Relaxed structures: P42/mnm SnO2(100) on I-42d SiO2(001)

3 cells of SnO2(100) on 2 of SiO2(001), with [010] along [100]; the film is strained by +2.8% and +1.6% in the plane and −2.8% along its normal. The learned potential PET-MAD placed the film on the substrate, for up to three pairs of terminations. DFT then relaxed up to 6 Å on each side of the interface, with the rest of the substrate held and the rest of the film rigid, and the same atoms of each slab alone.

The interface (88 O, 20 Si and 24 Sn atoms), relaxed in r2SCAN+rVV10:
132
Lattice="4.8856 0 0 0 9.7713 0 0 0 50.4" pbc="T T F"
O 2.179 3.161 7.203
O 2.179 8.046 7.203
Si 2.685 4.274 8.09
Si 2.685 9.159 8.09
O 4.204 4.529 8.505
O 4.204 9.415 8.505
O 1.787 0.417 8.949
O 1.787 5.303 8.949
Si 0.332 0.199 9.628
Si 0.332 5.085 9.628
O 4.628 1.563 10.244
O 4.628 6.449 10.244
O 0.553 3.999 10.804
O 0.553 8.884 10.804
Si 0.057 2.606 11.437
Si 0.057 7.492 11.437
O 3.629 2.931 12.304
O 3.629 7.817 12.304
O 1.199 1.95 12.368
O 1.199 6.835 12.368
Si 2.443 2.443 13.27
Si 2.443 7.329 13.27
O 2.97 1.221 14.182
O 1.916 3.664 14.182
O 2.97 6.107 14.182
O 1.916 8.55 14.182
Si 2.443 0 15.095
Si 2.443 4.886 15.095
O 1.221 0.527 16.007
O 3.664 4.359 16.007
O 1.221 5.413 16.007
O 3.664 9.244 16.007
Si 0 0 16.919
Si 0 4.886 16.919
O 4.359 1.221 17.832
O 0.527 3.664 17.832
O 4.359 6.107 17.832
O 0.527 8.55 17.832
Si 0 2.443 18.744
Si 0 7.329 18.744
O 1.245 1.87 19.619
O 3.63 7.926 19.576
O 3.685 2.912 19.707
O 1.189 6.852 19.706
Si 2.467 7.369 20.54
Si 2.422 2.411 20.583
O 3.069 6.097 21.314
O 1.837 3.683 21.375
O 2.898 1.259 21.62
O 2.011 8.544 21.565
Si 2.391 4.94 22.218
Si 2.73 9.678 22.465
O 4.217 9.084 22.85
O 1.063 5.641 22.869
O 3.64 4.382 23.104
O 1.674 0.207 23.757
Si 4.881 5.045 23.959
Si 0.384 8.938 24.112
O 1.237 7.638 24.576
O 0.928 4.102 24.854
O 3.455 2.505 24.994
O 3.828 5.879 25.014
O 4.093 9.165 25.286
Sn 2.631 4.112 25.934
Sn 2.784 7.458 25.928
Sn 2.877 0.993 26.059
O 1.876 5.855 26.844
O 1.874 9.157 26.791
O 1.819 2.518 27.001
O 4.22 4.202 27.359
O 4.275 7.48 27.356
O 4.312 0.96 27.458
Sn 0.296 5.832 28.226
Sn 0.307 2.608 28.324
Sn 0.349 9.096 28.294
O 1.271 7.465 29.143
O 1.244 0.941 29.23
O 1.237 4.246 29.192
O 3.681 2.592 29.686
O 3.692 5.848 29.662
O 3.688 9.093 29.661
Sn 2.768 0.958 30.582
Sn 2.768 4.215 30.582
Sn 2.768 7.473 30.582
O 1.86 2.592 31.513
O 1.86 5.849 31.513
O 1.86 9.106 31.513
O 4.303 0.964 31.961
O 4.303 4.221 31.961
O 4.303 7.478 31.961
Sn 0.326 2.587 32.891
Sn 0.326 5.844 32.891
Sn 0.326 9.101 32.891
O 1.235 0.954 33.821
O 1.235 4.211 33.821
O 1.235 7.468 33.821
O 3.678 2.582 34.27
O 3.678 5.84 34.27
O 3.678 9.097 34.27
Sn 2.768 0.958 35.2
Sn 2.768 4.215 35.2
Sn 2.768 7.473 35.2
O 1.86 2.592 36.132
O 1.86 5.849 36.132
O 1.86 9.106 36.132
O 4.303 0.964 36.579
O 4.303 4.221 36.579
O 4.303 7.478 36.579
Sn 0.326 2.587 37.509
Sn 0.326 5.844 37.509
Sn 0.326 9.101 37.509
O 1.238 0.959 38.431
O 1.238 4.216 38.431
O 1.238 7.473 38.431
O 3.688 2.588 38.896
O 3.688 5.846 38.896
O 3.688 9.103 38.896
Sn 2.766 0.959 39.812
Sn 2.766 4.216 39.812
Sn 2.766 7.473 39.812
O 1.824 2.589 40.717
O 1.824 5.846 40.717
O 1.824 9.103 40.717
O 4.176 0.96 41.28
O 4.176 4.218 41.28
O 4.176 7.475 41.28
Sn 0.388 2.589 42.151
Sn 0.388 5.846 42.151
Sn 0.388 9.103 42.151
O 0.961 0.96 43.179
O 0.961 4.217 43.179
O 0.961 7.474 43.179

The strained slab of P42/mnm SnO2(100) alone (48 O and 24 Sn atoms), relaxed in r2SCAN+rVV10:
72
Lattice="4.8856 0 0 0 9.7713 0 0 0 32" pbc="T T F"
O 3.419 2.595 6.879
O 3.419 5.853 6.879
O 3.419 9.11 6.878
Sn 2.839 0.967 7.905
Sn 2.84 4.224 7.905
Sn 2.84 7.481 7.905
O 1.735 2.595 8.774
O 1.735 5.852 8.773
O 1.734 9.109 8.773
O 4.268 0.966 9.338
O 4.269 4.223 9.338
O 4.269 7.48 9.338
Sn 0.328 2.594 10.242
Sn 0.328 5.852 10.242
Sn 0.328 9.109 10.242
O 1.25 0.966 11.157
O 1.25 4.223 11.156
O 1.25 7.481 11.157
O 3.686 2.594 11.619
O 3.686 5.851 11.618
O 3.686 9.108 11.619
Sn 2.772 0.965 12.54
Sn 2.772 4.222 12.54
Sn 2.772 7.479 12.54
O 1.865 2.598 13.471
O 1.865 5.855 13.471
O 1.865 9.112 13.471
O 4.308 0.97 13.918
O 4.308 4.227 13.918
O 4.308 7.484 13.918
Sn 0.331 2.593 14.848
Sn 0.331 5.85 14.848
Sn 0.331 9.107 14.848
O 1.239 0.96 15.779
O 1.239 4.217 15.779
O 1.239 7.474 15.779
O 3.682 2.589 16.228
O 3.682 5.846 16.228
O 3.682 9.103 16.228
Sn 2.772 0.965 17.158
Sn 2.772 4.222 17.158
Sn 2.772 7.479 17.158
O 1.865 2.598 18.089
O 1.865 5.855 18.089
O 1.865 9.112 18.089
O 4.308 0.97 18.537
O 4.308 4.227 18.537
O 4.308 7.484 18.537
Sn 0.331 2.593 19.467
Sn 0.331 5.85 19.467
Sn 0.331 9.107 19.467
O 1.242 0.965 20.389
O 1.242 4.222 20.389
O 1.242 7.479 20.389
O 3.692 2.595 20.854
O 3.692 5.852 20.854
O 3.692 9.109 20.854
Sn 2.77 0.965 21.77
Sn 2.77 4.223 21.77
Sn 2.77 7.48 21.77
O 1.828 2.595 22.674
O 1.828 5.852 22.674
O 1.828 9.109 22.674
O 4.181 0.967 23.238
O 4.181 4.224 23.238
O 4.181 7.481 23.238
Sn 0.393 2.595 24.109
Sn 0.393 5.852 24.109
Sn 0.393 9.109 24.109
O 0.966 0.966 25.137
O 0.966 4.223 25.137
O 0.966 7.48 25.137
